Relaxed crystal structures

Mg2HgZnS4 (I-42m), relaxed in r2SCAN:
{"group": "I-42m", "cell": {"a": 5.691, "c": 11.155}, "sites": [["Mg", "4d", 0, 0.5, 0.25], ["Hg", "2a", 0, 0, 0], ["Zn", "2b", 0, 0, 0.5], ["S", "8i", 0.2326, 0.2326, 0.374]]}

Mg4HgS5 (I4/m), relaxed in r2SCAN:
{"group": "I4/m", "cell": {"a": 8.394, "c": 5.239}, "sites": [["Hg", "2a", 0, 0, 0], ["Mg", "8h", 0.3943, 0.198, 0], ["S", "2b", 0, 0, 0.5], ["S", "8h", 0.1074, 0.3116, 0]]}
